Relaxed structures from a DFT study of the reaction O-H* + O-Mg(C5H5)* → (O)2Mg* + CpH (later ligand exchange; following O-H* + MgCp2 → O-Mg(C5H5)* + CpH; the grafted Mg is bonded to one O and two OH of the surface) on hydroxylated α-Al2O3(0001), with 15.3 bridging OH per nm²

They can include metastable forms and reference structures, such as a clean host or a free molecule. Learned potentials proposed many of the starting structures, and made any amorphous part.

A slab (Al49C5H25MgO84), relaxed in r2SCAN+rVV10 with the first 35 atoms held:
164
Lattice="12.5758 0 0 -6.2879 10.891 0 0 0 22.5" pbc="T T F"
Al 0.001 0 6
Al 8.085 1.556 6
Al 3.594 3.112 6
Al -0.897 4.668 6
Al 7.187 6.224 6
Al 2.696 7.78 6
Al -1.796 9.335 6
O 11.002 0.59 6.137
O 1.299 1.069 6.137
O 3.871 1.453 6.137
O 6.511 2.146 6.137
O 9.383 2.625 6.137
O -0.621 3.009 6.137
O 2.019 3.702 6.137
O 4.892 4.181 6.137
O 7.464 4.565 6.137
O -2.472 5.258 6.137
O 0.401 5.737 6.137
O 2.972 6.121 6.137
O 5.612 6.814 6.137
O -4.091 7.293 6.137
O -1.519 7.677 6.137
O 1.121 8.369 6.137
O 3.994 8.848 6.137
O 6.565 9.233 6.137
O -3.37 9.925 6.137
O -0.498 10.404 6.137
O 2.074 10.789 6.137
Al 5.391 1.038 7.002
Al 0.899 2.594 7.002
Al 8.984 4.149 7.002
Al 4.492 5.705 7.002
Al 0.001 7.261 7.002
Al -4.491 8.817 7.002
Al 3.594 10.373 7.002
Al 2.696 0.521 7.28
Al 10.782 2.077 7.28
Al 6.285 3.632 7.283
Al 1.797 5.185 7.282
Al -2.693 6.742 7.279
Al 5.39 8.299 7.281
Al 0.898 9.854 7.28
O 4.276 0.064 8.278
O 6.788 0.559 8.279
O 9.595 0.932 8.28
O -0.217 1.619 8.279
O 2.3 2.111 8.274
O 5.104 2.489 8.28
O 7.865 3.18 8.283
O 10.381 3.671 8.277
O 0.614 4.042 8.273
O 3.378 4.737 8.283
O 5.892 5.232 8.28
O 8.699 5.6 8.278
O -1.112 6.286 8.281
O 1.399 6.782 8.277
O 4.21 7.161 8.283
O 6.967 7.844 8.285
O -3.093 8.337 8.276
O -0.283 8.712 8.276
O 2.48 9.403 8.284
O 4.991 9.895 8.279
O -4.775 10.266 8.277
Al 0.002 0.001 9.149
Al 8.083 1.557 9.144
Al 7.187 6.221 9.147
Al 2.695 7.777 9.148
Al -1.793 9.332 9.144
Al 3.588 3.111 9.169
Al -0.889 4.662 9.155
Al 5.378 1.042 9.607
Al 0.902 2.595 9.612
Al 8.986 4.153 9.606
Al 4.477 5.709 9.621
Al 0.003 7.246 9.613
Al -4.491 8.821 9.606
Al 3.589 10.377 9.612
O 2.207 3.575 10.447
O 8.351 0.127 10.471
O 11.184 0.477 10.469
O 1.114 0.961 10.466
O 3.878 1.67 10.473
O 6.691 2.037 10.469
O 9.198 2.519 10.458
O -0.626 3.227 10.458
O 4.717 4.084 10.459
O 7.461 4.802 10.465
O -2.287 5.142 10.463
O 0.222 5.621 10.472
O 2.968 6.368 10.47
O 5.781 6.701 10.503
O 8.303 7.189 10.459
O -1.52 7.894 10.456
O 1.299 8.269 10.454
O 3.807 8.754 10.481
O 6.565 9.461 10.457
O -3.187 9.809 10.464
O -0.691 10.302 10.466
Al 2.707 0.52 11.39
Al 10.784 2.073 11.385
Al 6.282 3.643 11.355
Al 1.829 5.155 11.437
Al -2.679 6.729 11.384
Al 5.399 8.319 11.375
Al 0.884 9.858 11.371
Al -0.012 0.032 11.72
Al 8.073 1.592 11.708
Al -0.913 4.682 11.726
Al 7.198 6.274 11.717
Al 2.641 7.799 11.707
Al -1.834 9.322 11.711
Al 3.566 3.158 11.767
H 4.896 0.425 12.641
O 6.886 0.507 12.62
O 9.592 1.092 12.568
O -0.428 1.544 12.624
O 2.468 1.965 12.614
O 5.142 2.818 12.627
O 7.683 3.127 12.597
O 10.514 3.552 12.595
H 8.462 3.711 12.607
O 0.596 4.183 12.574
O 3.136 4.647 12.584
O 8.721 5.766 12.562
O -1.315 6.206 12.623
O 1.51 6.689 12.601
H -0.538 6.791 12.638
O 6.767 7.785 12.611
O -2.947 8.2 12.604
O -0.277 8.9 12.551
O 2.251 9.344 12.614
O 5.155 9.784 12.622
H 2.992 9.974 12.631
O -4.765 10.425 12.568
O -2.225 10.829 12.642
H 0.309 2.18 12.652
O 6.11 5.153 12.69
O 4.183 7.39 12.666
H 7.507 8.415 12.651
H 5.548 2.012 12.952
H -1.689 3.291 13.441
H 6.623 4.679 13.36
H -2.553 7.926 13.435
H 4.211 7.963 13.444
H 5.596 9.504 13.43
H 7.263 0.208 13.453
H 9.772 1.343 13.474
H 2.842 1.726 13.465
H 0.864 4.365 13.475
H 8.89 6.016 13.469
H 1.808 6.465 13.489
H -0.087 9.061 13.474
H -4.6 10.7 13.47
Mg 4.38 5.591 13.63
C 3.158 6.389 15.694
H 2.181 6.855 15.701
C 4.4 7.071 15.681
H 4.535 8.145 15.669
H 2.685 4.217 15.822
C 4.825 4.827 15.825
C 3.423 5.005 15.792
C 5.429 6.109 15.758
H 6.488 6.317 15.785
H 5.344 3.883 15.917

A slab (Al49C5H25MgO84), relaxed in r2SCAN+rVV10 with the first 35 atoms held:
164
Lattice="12.5758 0 0 -6.2879 10.891 0 0 0 22.5" pbc="T T F"
Al 0.001 0 6
Al 8.085 1.556 6
Al 3.594 3.112 6
Al -0.897 4.668 6
Al 7.187 6.224 6
Al 2.696 7.78 6
Al -1.796 9.335 6
O 11.002 0.59 6.137
O 1.299 1.069 6.137
O 3.871 1.453 6.137
O 6.511 2.146 6.137
O 9.383 2.625 6.137
O -0.621 3.009 6.137
O 2.019 3.702 6.137
O 4.892 4.181 6.137
O 7.464 4.565 6.137
O -2.472 5.258 6.137
O 0.401 5.737 6.137
O 2.972 6.121 6.137
O 5.612 6.814 6.137
O -4.091 7.293 6.137
O -1.519 7.677 6.137
O 1.121 8.369 6.137
O 3.994 8.848 6.137
O 6.565 9.233 6.137
O -3.37 9.925 6.137
O -0.498 10.404 6.137
O 2.074 10.789 6.137
Al 5.391 1.038 7.002
Al 0.899 2.594 7.002
Al 8.984 4.149 7.002
Al 4.492 5.705 7.002
Al 0.001 7.261 7.002
Al -4.491 8.817 7.002
Al 3.594 10.373 7.002
Al 2.696 0.521 7.28
Al 10.782 2.076 7.28
Al 6.285 3.632 7.282
Al 1.798 5.185 7.283
Al -2.693 6.742 7.279
Al 5.39 8.299 7.281
Al 0.898 9.853 7.28
O 4.276 0.063 8.279
O 6.788 0.559 8.279
O 9.595 0.933 8.28
O -0.217 1.62 8.279
O 2.3 2.11 8.273
O 5.104 2.489 8.28
O 7.866 3.18 8.283
O 10.381 3.671 8.277
O 0.614 4.043 8.273
O 3.378 4.737 8.283
O 5.892 5.232 8.28
O 8.699 5.6 8.278
O -1.113 6.286 8.281
O 1.399 6.782 8.276
O 4.21 7.161 8.282
O 6.967 7.844 8.285
O -3.093 8.337 8.276
O -0.284 8.712 8.276
O 2.48 9.403 8.283
O 4.991 9.895 8.279
O -4.774 10.266 8.277
Al 0.003 0.001 9.149
Al 8.083 1.557 9.144
Al 7.187 6.221 9.146
Al 2.695 7.778 9.146
Al -1.793 9.332 9.146
Al 3.589 3.111 9.169
Al -0.89 4.662 9.155
Al 5.379 1.041 9.607
Al 0.902 2.595 9.612
Al 8.985 4.153 9.607
Al 4.476 5.708 9.621
Al 0.002 7.246 9.614
Al -4.49 8.821 9.606
Al 3.589 10.378 9.612
O 2.208 3.576 10.446
O 8.351 0.127 10.471
O 11.184 0.477 10.469
O 1.115 0.962 10.465
O 3.878 1.67 10.473
O 6.691 2.037 10.468
O 9.198 2.519 10.458
O -0.626 3.227 10.458
O 4.716 4.085 10.459
O 7.46 4.802 10.466
O -2.287 5.142 10.463
O 0.221 5.622 10.472
O 2.969 6.368 10.47
O 5.781 6.702 10.502
O 8.303 7.188 10.458
O -1.521 7.894 10.457
O 1.3 8.269 10.453
O 3.808 8.755 10.48
O 6.566 9.461 10.457
O -3.186 9.808 10.465
O -0.691 10.301 10.468
Al 2.708 0.52 11.39
Al 10.784 2.073 11.384
Al 6.282 3.644 11.356
Al 1.828 5.156 11.435
Al -2.681 6.728 11.384
Al 5.4 8.32 11.373
Al 0.885 9.858 11.37
Al -0.012 0.033 11.72
Al 8.072 1.592 11.708
Al -0.913 4.682 11.727
Al 7.197 6.274 11.716
Al 2.642 7.799 11.706
Al -1.832 9.321 11.715
Al 3.566 3.159 11.766
O -0.273 8.897 12.547
H 4.896 0.423 12.646
O 6.881 0.509 12.615
O 9.591 1.092 12.567
O -0.428 1.545 12.624
O 2.468 1.966 12.614
H 0.309 2.18 12.65
O 5.142 2.819 12.628
O 7.682 3.127 12.597
O 10.514 3.552 12.596
H 8.46 3.712 12.607
O 0.597 4.184 12.573
O 3.135 4.648 12.584
O 8.719 5.765 12.562
O -1.317 6.206 12.623
O 1.511 6.691 12.603
H -0.541 6.792 12.634
O 6.77 7.787 12.609
O -2.95 8.201 12.603
H 7.511 8.416 12.644
O 2.252 9.343 12.617
O 5.157 9.784 12.624
H 2.99 9.976 12.633
O -4.765 10.427 12.567
O -2.226 10.828 12.643
O 6.107 5.155 12.689
O 4.185 7.393 12.664
H 5.548 2.011 12.949
H -1.689 3.29 13.441
H 6.616 4.684 13.365
H -2.576 7.929 13.444
H 4.205 7.974 13.434
H 5.604 9.504 13.428
H 7.245 0.212 13.453
H 9.771 1.34 13.474
H 2.839 1.731 13.467
H 0.872 4.352 13.474
H 8.887 6.008 13.472
H 1.809 6.452 13.487
H -0.049 8.995 13.47
H -4.598 10.704 13.468
Mg 4.376 5.593 13.633
H 3.584 8.052 15.613
H 1.965 5.92 15.748
C 3.048 5.894 15.721
C 5.239 6.56 15.711
C 3.904 7.019 15.659
H 6.126 7.176 15.681
C 3.854 4.738 15.828
C 5.208 5.147 15.82
H 3.499 3.72 15.902
H 6.066 4.496 15.915

A slab (Al49C5H25MgO84), relaxed in r2SCAN+rVV10 with the first 35 atoms held:
164
Lattice="12.5758 0 0 -6.2879 10.891 0 0 0 22.5" pbc="T T F"
Al 0.001 0 6
Al 8.085 1.556 6
Al 3.594 3.112 6
Al -0.897 4.668 6
Al 7.187 6.224 6
Al 2.696 7.78 6
Al -1.796 9.335 6
O 11.002 0.59 6.137
O 1.299 1.069 6.137
O 3.871 1.453 6.137
O 6.511 2.146 6.137
O 9.383 2.625 6.137
O -0.621 3.009 6.137
O 2.019 3.702 6.137
O 4.892 4.181 6.137
O 7.464 4.565 6.137
O -2.472 5.258 6.137
O 0.401 5.737 6.137
O 2.972 6.121 6.137
O 5.612 6.814 6.137
O -4.091 7.293 6.137
O -1.519 7.677 6.137
O 1.121 8.369 6.137
O 3.994 8.848 6.137
O 6.565 9.233 6.137
O -3.37 9.925 6.137
O -0.498 10.404 6.137
O 2.074 10.789 6.137
Al 5.391 1.038 7.002
Al 0.899 2.594 7.002
Al 8.984 4.149 7.002
Al 4.492 5.705 7.002
Al 0.001 7.261 7.002
Al -4.491 8.817 7.002
Al 3.594 10.373 7.002
Al 2.696 0.522 7.28
Al 10.781 2.076 7.28
Al 6.285 3.632 7.281
Al 1.798 5.185 7.283
Al -2.692 6.742 7.28
Al 5.389 8.299 7.28
Al 0.898 9.853 7.28
O 4.276 0.064 8.278
O 6.788 0.559 8.278
O 9.595 0.933 8.28
O -0.217 1.619 8.278
O 2.3 2.111 8.273
O 5.104 2.489 8.28
O 7.866 3.18 8.283
O 10.381 3.671 8.277
O 0.614 4.043 8.273
O 3.378 4.738 8.283
O 5.891 5.233 8.279
O 8.699 5.6 8.278
O -1.112 6.286 8.281
O 1.4 6.782 8.277
O 4.21 7.161 8.283
O 6.967 7.844 8.285
O -3.093 8.337 8.276
O -0.283 8.712 8.276
O 2.48 9.403 8.284
O 4.991 9.895 8.279
O -4.775 10.266 8.277
Al 0.003 0.001 9.148
Al 8.083 1.557 9.144
Al 7.187 6.221 9.146
Al 2.695 7.778 9.148
Al -1.793 9.332 9.144
Al 3.589 3.111 9.169
Al -0.889 4.662 9.155
Al 5.379 1.042 9.607
Al 0.902 2.594 9.612
Al 8.986 4.153 9.606
Al 4.476 5.709 9.621
Al 0.002 7.246 9.613
Al -4.491 8.821 9.606
Al 3.589 10.377 9.612
O 2.208 3.576 10.447
O 8.351 0.127 10.471
O 11.184 0.477 10.469
O 1.115 0.962 10.465
O 3.878 1.67 10.473
O 6.692 2.036 10.468
O 9.198 2.519 10.458
O -0.625 3.227 10.458
O 4.717 4.084 10.458
O 7.46 4.801 10.465
O -2.286 5.143 10.463
O 0.222 5.621 10.472
O 2.969 6.368 10.471
O 5.781 6.702 10.503
O 8.303 7.188 10.458
O -1.521 7.894 10.457
O 1.298 8.269 10.455
O 3.807 8.754 10.481
O 6.566 9.461 10.457
O -3.186 9.809 10.463
O -0.691 10.302 10.466
Al 2.707 0.521 11.389
Al 10.784 2.074 11.385
Al 6.282 3.644 11.355
Al 1.829 5.155 11.436
Al -2.68 6.729 11.384
Al 5.4 8.32 11.374
Al 0.884 9.857 11.371
Al -0.012 0.033 11.72
Al 8.073 1.592 11.708
Al -0.912 4.683 11.726
Al 7.198 6.273 11.716
Al 2.642 7.799 11.708
Al -1.834 9.322 11.711
Al 3.566 3.158 11.766
H 4.893 0.425 12.644
O 6.886 0.507 12.621
O 9.593 1.092 12.567
O -0.427 1.545 12.625
O 2.467 1.967 12.613
O 5.143 2.816 12.625
O 7.683 3.127 12.597
O 10.515 3.552 12.595
H 8.46 3.714 12.608
O 0.597 4.183 12.573
O 3.137 4.648 12.584
O 8.72 5.764 12.562
O -1.316 6.207 12.623
O 1.509 6.689 12.601
H -0.541 6.794 12.64
O 6.768 7.785 12.61
O -2.951 8.201 12.601
H 7.511 8.413 12.649
O -0.278 8.9 12.552
O 2.251 9.344 12.614
O 5.157 9.784 12.622
H 2.992 9.975 12.631
O -4.765 10.427 12.567
O -2.226 10.828 12.642
H 0.311 2.179 12.651
O 6.108 5.152 12.686
O 4.183 7.392 12.669
H 5.551 2.01 12.949
H -1.688 3.29 13.44
H 6.619 4.684 13.362
H -2.572 7.929 13.44
H 4.21 7.97 13.442
H 5.601 9.505 13.428
H 7.263 0.209 13.454
H 9.772 1.34 13.474
H 2.836 1.734 13.468
H 0.868 4.359 13.474
H 8.888 6.011 13.471
H 1.804 6.461 13.488
H -0.093 9.063 13.475
H -4.597 10.704 13.467
Mg 4.381 5.589 13.636
C 3.338 6.605 15.681
C 4.708 6.965 15.682
H 2.503 7.295 15.654
H 5.105 7.971 15.658
H 2.35 4.612 15.818
C 4.573 4.685 15.837
C 3.257 5.198 15.784
H 6.549 5.723 15.832
C 5.471 5.78 15.778
H 4.848 3.643 15.926

A slab (Al49C5H25MgO84), relaxed in r2SCAN+rVV10 with the first 35 atoms held:
164
Lattice="12.5758 0 0 -6.2879 10.891 0 0 0 22.5" pbc="T T F"
Al 0.001 0 6
Al 8.085 1.556 6
Al 3.594 3.112 6
Al -0.897 4.668 6
Al 7.187 6.224 6
Al 2.696 7.78 6
Al -1.796 9.335 6
O 11.002 0.59 6.137
O 1.299 1.069 6.137
O 3.871 1.453 6.137
O 6.511 2.146 6.137
O 9.383 2.625 6.137
O -0.621 3.009 6.137
O 2.019 3.702 6.137
O 4.892 4.181 6.137
O 7.464 4.565 6.137
O -2.472 5.258 6.137
O 0.401 5.737 6.137
O 2.972 6.121 6.137
O 5.612 6.814 6.137
O -4.091 7.293 6.137
O -1.519 7.677 6.137
O 1.121 8.369 6.137
O 3.994 8.848 6.137
O 6.565 9.233 6.137
O -3.37 9.925 6.137
O -0.498 10.404 6.137
O 2.074 10.788 6.137
Al 5.39 1.038 7.002
Al 0.899 2.594 7.002
Al 8.984 4.149 7.002
Al 4.492 5.705 7.002
Al 0.001 7.261 7.002
Al -4.49 8.817 7.002
Al 3.594 10.373 7.002
Al 2.696 0.521 7.28
Al 10.781 2.076 7.281
Al 6.287 3.63 7.282
Al 1.797 5.185 7.283
Al -2.692 6.742 7.28
Al 5.389 8.299 7.28
Al 0.897 9.854 7.28
O 4.275 0.064 8.278
O 6.789 0.558 8.275
O 9.597 0.933 8.279
O -0.218 1.621 8.279
O 2.297 2.112 8.272
O 5.105 2.489 8.278
O 7.867 3.18 8.283
O 10.38 3.672 8.279
O 0.612 4.044 8.274
O 3.378 4.736 8.284
O 5.891 5.232 8.281
O 8.698 5.6 8.279
O -1.114 6.288 8.282
O 1.4 6.781 8.278
O 4.21 7.159 8.284
O 6.966 7.844 8.285
O -3.093 8.338 8.278
O -0.283 8.711 8.276
O 2.482 9.401 8.282
O 4.992 9.895 8.279
O -4.775 10.267 8.277
Al 0.003 0.003 9.148
Al 8.084 1.553 9.147
Al 7.187 6.221 9.143
Al 2.695 7.777 9.146
Al -1.791 9.333 9.149
Al 3.588 3.107 9.164
Al -0.893 4.665 9.157
Al 5.378 1.039 9.609
Al 0.896 2.598 9.612
Al 8.984 4.15 9.61
Al 4.476 5.704 9.62
Al 0 7.251 9.616
Al -4.488 8.824 9.606
Al 3.591 10.377 9.611
O 2.201 3.585 10.447
O 8.359 0.121 10.463
O 11.185 0.477 10.469
O 1.111 0.965 10.462
O 3.871 1.68 10.464
O 6.696 2.029 10.46
O 9.193 2.52 10.466
O -0.63 3.231 10.46
O 4.717 4.078 10.46
O 7.456 4.794 10.471
O -2.292 5.149 10.467
O 0.217 5.625 10.474
O 2.971 6.364 10.474
O 5.778 6.698 10.504
O 8.298 7.189 10.459
O -1.519 7.902 10.46
O 1.301 8.268 10.456
O 3.813 8.751 10.48
O 6.568 9.461 10.457
O -3.185 9.815 10.464
O -0.686 10.301 10.462
Al 2.703 0.527 11.387
Al 10.78 2.077 11.386
Al 6.28 3.611 11.352
Al 1.82 5.161 11.44
Al -2.682 6.745 11.385
Al 5.405 8.321 11.367
Al 0.89 9.857 11.383
Al -0.014 0.037 11.719
Al 8.063 1.574 11.72
Al -0.922 4.691 11.729
Al 7.191 6.261 11.707
Al 2.645 7.796 11.703
Al -1.822 9.359 11.72
Al 3.545 3.17 11.755
O 6.933 0.452 12.607
H 4.823 0.6 12.643
O 9.602 1.092 12.565
O -0.429 1.548 12.625
O 2.44 1.98 12.605
H 0.314 2.177 12.649
O 5.12 2.68 12.559
O 7.664 3.111 12.614
O 10.508 3.558 12.598
H 8.445 3.694 12.619
O 0.59 4.193 12.576
O 3.136 4.652 12.596
O 8.71 5.774 12.569
O -1.326 6.215 12.626
O 1.51 6.69 12.598
H -0.56 6.815 12.645
O 6.765 7.772 12.611
O -2.947 8.226 12.603
H 7.516 8.391 12.65
O -0.28 8.889 12.564
O 2.271 9.324 12.62
O 5.165 9.78 12.627
H 3.001 9.967 12.628
O -4.769 10.429 12.565
O -2.217 10.877 12.626
O 6.098 5.122 12.687
O 4.183 7.399 12.682
H 7.31 0.171 13.444
H 2.817 1.721 13.449
H -1.693 3.292 13.441
H 6.658 4.73 13.373
H -2.558 7.948 13.436
H 4.199 8.024 13.417
H 5.634 9.499 13.419
H 9.785 1.325 13.474
H 5.321 2.835 13.483
H 0.853 4.361 13.48
H 8.881 6.04 13.472
H 1.786 6.464 13.491
H -0.116 9.135 13.474
H -4.594 10.697 13.467
Mg 4.38 5.618 13.626
C 5.073 4.657 15.747
C 5.549 5.994 15.725
H 6.584 6.304 15.714
C 4.43 6.853 15.74
H 3.001 3.842 15.8
H 5.687 3.767 15.795
C 3.66 4.698 15.782
C 3.259 6.052 15.765
H 2.243 6.417 15.833
H 4.461 7.934 15.774

A slab (Al49H19MgO84), relaxed in r2SCAN+rVV10 with the first 35 atoms held:
153
Lattice="12.5758 0 0 -6.2879 10.891 0 0 0 22.5" pbc="T T F"
Al 0.001 0 6
Al 8.085 1.556 6
Al 3.594 3.112 6
Al -0.897 4.668 6
Al 7.187 6.224 6
Al 2.696 7.78 6
Al -1.796 9.335 6
O 11.002 0.59 6.137
O 1.299 1.069 6.137
O 3.871 1.453 6.137
O 6.511 2.146 6.137
O 9.383 2.625 6.137
O -0.621 3.009 6.137
O 2.019 3.702 6.137
O 4.892 4.181 6.137
O 7.464 4.565 6.137
O -2.472 5.258 6.137
O 0.401 5.737 6.137
O 2.972 6.121 6.137
O 5.612 6.814 6.137
O -4.091 7.293 6.137
O -1.519 7.677 6.137
O 1.121 8.369 6.137
O 3.994 8.848 6.137
O 6.565 9.233 6.137
O -3.37 9.925 6.137
O -0.498 10.404 6.137
O 2.074 10.788 6.137
Al 5.39 1.038 7.002
Al 0.899 2.594 7.002
Al 8.984 4.149 7.002
Al 4.492 5.705 7.002
Al 0.001 7.261 7.002
Al -4.49 8.817 7.002
Al 3.594 10.373 7.002
Al 2.695 0.52 7.282
Al 10.779 2.076 7.282
Al 6.29 3.628 7.284
Al 1.791 5.184 7.282
Al -2.693 6.74 7.282
Al 5.395 8.301 7.28
Al 0.897 9.856 7.282
O 4.276 0.07 8.28
O 6.786 0.567 8.279
O 9.594 0.93 8.277
O -0.218 1.616 8.275
O 2.297 2.111 8.272
O 5.098 2.504 8.296
O 7.864 3.178 8.273
O 10.38 3.669 8.275
O 0.612 4.043 8.272
O 3.377 4.736 8.288
O 5.888 5.238 8.287
O 8.701 5.602 8.27
O -1.103 6.288 8.278
O 1.417 6.777 8.296
O 4.201 7.156 8.287
O 6.96 7.83 8.297
O -3.092 8.335 8.277
O -0.276 8.711 8.276
O 2.479 9.402 8.282
O 4.99 9.889 8.276
O -4.775 10.261 8.271
Al -1.788 9.336 9.147
Al -6.285 10.887 9.146
Al 8.081 1.564 9.151
Al 3.571 3.105 9.18
Al -0.894 4.662 9.165
Al 7.211 6.209 9.183
Al 2.698 7.796 9.161
Al 4.486 5.704 9.529
Al 5.385 1.055 9.622
Al 0.877 2.586 9.611
Al 8.989 4.144 9.611
Al -0.001 7.24 9.616
Al -4.486 8.808 9.61
Al 3.592 10.385 9.611
O 7.478 4.787 10.446
O -2.286 5.164 10.443
O 6.57 9.459 10.445
O 8.351 0.111 10.461
O 11.185 0.475 10.461
O 1.115 0.953 10.451
O 3.868 1.685 10.481
O 6.689 2.042 10.486
O 9.181 2.504 10.452
O -0.639 3.225 10.453
O 2.184 3.566 10.451
O 4.69 4.137 10.521
O 0.22 5.619 10.477
O 8.286 7.18 10.474
O -1.513 7.908 10.451
O 1.306 8.253 10.466
O 3.803 8.751 10.48
O -3.182 9.809 10.459
O -0.686 10.305 10.458
O 3.031 6.327 10.562
O 5.716 6.68 10.55
Al 2.692 0.496 11.387
Al 10.769 2.077 11.407
Al -2.673 6.759 11.38
Al 5.428 8.35 11.37
Al 0.877 9.865 11.383
Al 6.321 3.641 11.451
Al 1.756 5.116 11.466
Al -0.013 0.053 11.716
Al 8.074 1.539 11.716
Al -0.97 4.668 11.748
Al 2.616 7.834 11.732
Al -1.816 9.359 11.721
Al 3.498 3.098 11.779
Al 7.224 6.169 11.812
Mg 4.49 5.638 12.201
O 6.923 0.44 12.611
O 9.604 1.066 12.577
O -0.439 1.545 12.609
O 2.398 1.924 12.615
O 5.074 2.681 12.632
O 7.752 3.07 12.584
O 10.489 3.532 12.589
H 9.57 3.843 12.603
O 0.54 4.168 12.573
O 8.806 5.774 12.563
O -1.306 6.226 12.612
O 1.529 6.672 12.627
H -0.519 6.795 12.634
O 6.766 7.752 12.611
O -2.94 8.236 12.599
O -0.273 8.878 12.552
O 2.253 9.349 12.634
O 5.174 9.79 12.612
O -4.776 10.397 12.551
O -2.22 10.869 12.626
H 4.805 0.61 12.681
H 0.265 2.208 12.68
O 3.046 4.566 12.657
O 6.178 5.033 12.655
O 4.165 7.459 12.684
H 7.521 8.365 12.65
H 2.986 9.991 12.655
H 7.315 0.136 13.433
H 9.831 1.455 13.425
H 5.145 3.187 13.448
H -2.556 7.93 13.424
H 5.635 9.522 13.413
H 2.786 1.671 13.455
H 7.453 3.201 13.482
H 0.734 4.303 13.498
H 8.957 5.939 13.492
H 1.897 6.353 13.456
H 4.268 7.895 13.529
H -0.105 9.109 13.465
H -4.593 10.661 13.452

A slab (Al49H19MgO84), relaxed in r2SCAN+rVV10 with the first 35 atoms held:
153
Lattice="12.5758 0 0 -6.2879 10.891 0 0 0 22.5" pbc="T T F"
Al 0.001 0 6
Al 8.085 1.556 6
Al 3.594 3.112 6
Al -0.897 4.668 6
Al 7.187 6.224 6
Al 2.696 7.78 6
Al -1.796 9.335 6
O 11.002 0.59 6.137
O 1.299 1.069 6.137
O 3.871 1.453 6.137
O 6.511 2.146 6.137
O 9.383 2.625 6.137
O -0.621 3.009 6.137
O 2.019 3.702 6.137
O 4.892 4.181 6.137
O 7.464 4.565 6.137
O -2.472 5.258 6.137
O 0.401 5.737 6.137
O 2.972 6.121 6.137
O 5.612 6.814 6.137
O -4.091 7.293 6.137
O -1.519 7.677 6.137
O 1.121 8.369 6.137
O 3.994 8.848 6.137
O 6.565 9.233 6.137
O -3.37 9.925 6.137
O -0.498 10.404 6.137
O 2.074 10.788 6.137
Al 5.39 1.038 7.002
Al 0.899 2.594 7.002
Al 8.984 4.149 7.002
Al 4.492 5.705 7.002
Al 0.001 7.261 7.002
Al -4.49 8.817 7.002
Al 3.594 10.373 7.002
Al 2.693 0.518 7.281
Al 10.782 2.074 7.281
Al 6.289 3.627 7.279
Al 1.794 5.188 7.285
Al -2.691 6.744 7.281
Al 5.389 8.304 7.284
Al 0.9 9.853 7.281
O 4.273 0.07 8.28
O 6.784 0.567 8.272
O 9.596 0.937 8.273
O -0.216 1.619 8.28
O 2.295 2.108 8.272
O 5.099 2.506 8.296
O 7.866 3.183 8.279
O 10.382 3.673 8.276
O 0.616 4.044 8.273
O 3.387 4.727 8.286
O 5.893 5.232 8.288
O 8.702 5.6 8.276
O -1.107 6.288 8.278
O 1.415 6.781 8.293
O 4.209 7.153 8.29
O 6.957 7.834 8.297
O -3.095 8.337 8.273
O -0.28 8.712 8.275
O 2.475 9.404 8.275
O 4.992 9.896 8.27
O -4.781 10.262 8.281
Al 8.086 1.556 9.143
Al -1.795 9.33 9.144
Al 3.568 3.1 9.173
Al -0.888 4.667 9.153
Al 7.203 6.214 9.155
Al 2.702 7.797 9.191
Al 6.28 10.884 9.163
Al 4.487 5.713 9.543
Al 5.38 1.043 9.608
Al 0.884 2.584 9.611
Al 8.995 4.148 9.607
Al 0.016 7.255 9.618
Al -4.512 8.83 9.619
Al 3.59 10.382 9.611
O 2.196 3.569 10.449
O 3.789 8.769 10.449
O 8.35 0.133 10.45
O 11.187 0.488 10.458
O 1.116 0.958 10.465
O 3.873 1.692 10.473
O 6.696 2.039 10.455
O 9.194 2.521 10.459
O -0.634 3.232 10.454
O 4.721 4.149 10.548
O 7.479 4.798 10.47
O -2.285 5.154 10.46
O 0.217 5.622 10.472
O 3.015 6.307 10.516
O 8.311 7.191 10.452
O -1.51 7.904 10.451
O 1.314 8.252 10.476
O 6.547 9.456 10.475
O -3.183 9.811 10.461
O -0.687 10.303 10.452
O 5.754 6.659 10.57
Al 2.699 0.504 11.388
Al 10.78 2.069 11.382
Al 6.328 3.603 11.369
Al 1.776 5.145 11.445
Al -2.654 6.755 11.378
Al 0.891 9.864 11.372
Al 5.334 8.347 11.497
Al -0.008 0.034 11.74
Al 8.069 1.564 11.715
Al -0.942 4.684 11.725
Al 7.254 6.302 11.722
Al -1.81 9.359 11.716
Al 3.509 3.117 11.784
Al 2.679 7.857 11.803
Mg 4.431 5.739 12.269
O -0.273 8.888 12.55
O 6.9 0.478 12.592
H 4.849 0.582 12.631
O 9.601 1.1 12.558
O -0.424 1.564 12.618
O 2.421 1.935 12.619
H 0.308 2.204 12.638
O 5.121 2.702 12.558
O 7.682 3.095 12.62
O 10.493 3.555 12.596
H 8.464 3.675 12.631
O 0.556 4.175 12.575
O 8.76 5.781 12.567
O -1.305 6.218 12.621
O 1.529 6.675 12.62
H -0.521 6.794 12.647
O 4.182 7.521 12.649
O 6.798 7.792 12.622
O -2.925 8.226 12.6
O 2.219 9.396 12.627
O 5.128 9.862 12.612
O -4.755 10.408 12.558
O -2.205 10.876 12.62
O 3.05 4.571 12.66
O 6.189 5.122 12.687
H 7.513 8.449 12.658
H 2.996 9.979 12.664
H 7.283 0.164 13.415
H -1.69 3.279 13.427
H -2.521 7.945 13.424
H 9.787 1.318 13.47
H 2.786 1.663 13.463
H 5.327 2.785 13.488
H 0.834 4.367 13.469
H 6.611 4.77 13.472
H 8.942 6.058 13.464
H 1.919 6.402 13.456
H -0.075 9.098 13.461
H 5.284 9.493 13.483
H -4.591 10.632 13.474
